Relaxed point defects in Cu2CdGeTe2S2 (C2)

Each is one defect in a periodic cell, named by the atoms that it adds and removes. Nearby atoms may have rearranged, and its site needn't be the most stable one. Unless it was free, the lattice is the bulk crystal's, which may come from another functional.

One interstitial Mg atom (Cd6Cu12Ge6MgS12Te12, charge +2), loosely relaxed in r2SCAN:
49
Lattice="3.6752 -8.746 5.2514 3.6752 8.746 5.2514 -5.1546 0 10.4795" pbc="T T T"
S 0.525 1.417 2.033
Cu 1.352 2.882 3.641
Cu 1.334 -2.906 3.651
Te -0.465 -1.308 4.605
Cd 3.679 -5.535 5.256
Cd 3.675 -0.139 5.255
Te 1.577 1.605 5.898
Te 1.468 -4.122 5.965
Cu -0.194 -0.032 6.841
S -1.888 1.43 7.315
S 4.286 -1.495 7.359
S 4.299 4.309 7.376
Ge 2.385 -2.648 7.909
Ge 2.398 3.119 7.854
Ge 2.277 -8.525 7.999
S 0.483 -1.499 8.444
S 0.526 4.308 8.405
Cu -1.1 -3.08 8.903
Cu 4.99 0.01 8.936
Cu -1.214 2.907 8.896
Te 3.211 -4.25 9.787
Te -2.993 -1.37 9.75
Te 3.212 1.637 9.836
Cd 1.101 -5.937 10.496
Cd 1.097 -0.079 10.494
Cd 1.1 5.686 10.495
Te -1.011 -4.25 11.202
Te 5.198 -1.369 11.239
Te -1.014 1.64 11.153
Cu 3.297 -3.08 12.085
Cu -2.788 0.004 12.055
Cu 3.416 2.897 12.095
S 1.716 -1.494 12.544
S 1.678 4.306 12.582
Ge -0.072 -8.525 12.987
Ge -0.184 -2.648 13.076
Ge -0.197 3.12 13.13
S -2.088 -1.502 13.632
S -2.099 4.308 13.613
S 4.088 1.422 13.678
Cu 2.389 -0.03 14.152
Te 0.73 -4.123 15.023
Te 0.617 1.606 15.09
Mg -1.475 -8.6 15.734
Cd -1.474 5.553 15.734
Te 2.661 -1.313 16.386
Cu 0.856 -2.911 17.338
Cu 0.843 2.878 17.345
S 1.68 1.418 18.956

One interstitial Mg atom (Cd6Cu12Ge6MgS12Te12), loosely relaxed in r2SCAN:
49
Lattice="3.6752 -8.746 5.2514 3.6752 8.746 5.2514 -5.1546 0 10.4795" pbc="T T T"
S 0.557 1.39 2.094
Cu 1.386 -2.86 3.584
Cu 0.749 2.927 3.782
Te -0.442 -1.317 4.55
Cd 3.577 5.592 5.149
Te 1.82 -4.175 5.796
Te 1.58 1.581 5.901
Cu -0.269 -0.035 6.791
S -1.996 1.375 7.289
S 4.3 4.343 7.313
S 4.293 -1.543 7.422
Ge 2.415 3.174 7.846
Ge 2.359 -8.61 7.855
Ge 2.355 -2.699 7.867
S 0.524 -1.431 8.384
S 0.496 4.311 8.365
Cu -1.251 2.879 8.814
Cu -1.182 -2.887 8.861
Cu 5.034 -0.001 8.91
Te -3.089 -1.366 9.789
Te 3.229 1.603 9.762
Te 2.822 -4.153 9.959
Cd 0.849 -6.063 10.495
Cd 1.081 -0.075 10.509
Cd 1.182 5.658 10.477
Te 5.238 -1.33 11.139
Te -1.123 -4.178 11.157
Te -0.88 1.802 11.172
Cu -2.737 0.061 11.927
Cu 3.829 2.807 11.947
Cu 3.431 -2.878 12.13
S 2.289 4.391 12.403
S 1.684 -1.461 12.579
Ge -0.193 -8.584 13.084
Ge -0.195 -2.661 13.068
Ge 0.134 3.858 13.069
S -2.046 -1.391 13.613
S 4.157 1.331 13.607
S -2.643 4.292 13.748
Mg -2.038 1.928 13.769
Cu 2.366 -0.022 14.205
Te 0.685 -4.196 14.985
Te 0.575 1.695 14.978
Cd -1.319 -6.001 15.659
Cd -1.369 -0.227 15.858
Te 2.668 -1.407 16.413
Cu 0.796 -3.009 17.287
Cu 0.825 2.842 17.301
S 1.617 1.382 18.866

One interstitial Mg atom (Cd6Cu12Ge6MgS12Te12, charge +1, atomic moments summing to 0.7 μB), loosely relaxed in r2SCAN:
49
Lattice="3.6752 -8.746 5.2514 3.6752 8.746 5.2514 -5.1546 0 10.4795" pbc="T T T"
S 0.568 1.421 2.058
Cu 1.359 -2.842 3.593
Cu 0.884 2.967 3.723
Te -0.454 -1.289 4.55
Cd 3.594 5.646 5.207
Cd 3.76 -0.268 5.44
Te 1.711 -4.156 5.829
Te 1.592 1.59 5.906
Cu -0.269 -0.024 6.788
S -1.992 1.388 7.29
S 4.309 4.356 7.322
S 4.331 -1.582 7.45
Ge 2.352 -8.563 7.867
Ge 2.361 -2.69 7.872
Ge 2.424 3.185 7.858
S 0.542 -1.419 8.38
S 0.497 4.314 8.379
Cu -1.267 2.911 8.81
Cu -1.155 -2.852 8.883
Cu 5.032 0.008 8.914
Te -3.097 -1.364 9.749
Te 3.228 1.618 9.776
Te 2.965 -4.142 9.933
Cd 0.941 -6.008 10.495
Cd 1.134 -0.106 10.507
Cd 1.145 5.704 10.464
Te -1.072 -4.157 11.145
Te -0.933 1.694 11.109
Te 5.233 -1.297 11.153
Cu -2.827 -0.015 11.9
Cu 3.69 2.869 11.983
Cu 3.451 -2.871 12.15
S 2.134 4.436 12.464
S 1.696 -1.469 12.589
Ge 0.032 3.54 12.985
Ge -0.205 -8.548 13.07
Ge -0.193 -2.646 13.08
S -2.063 -1.382 13.628
S 4.148 1.378 13.623
S -2.369 4.241 13.706
Mg -2.081 1.689 13.775
Cu 2.39 -0.013 14.198
Te 0.654 -4.193 15.003
Te 0.573 1.672 14.981
Cd -1.41 -5.961 15.634
Te 2.657 -1.374 16.408
Cu 0.844 -3.026 17.31
Cu 0.844 2.889 17.272
S 1.596 1.403 18.841
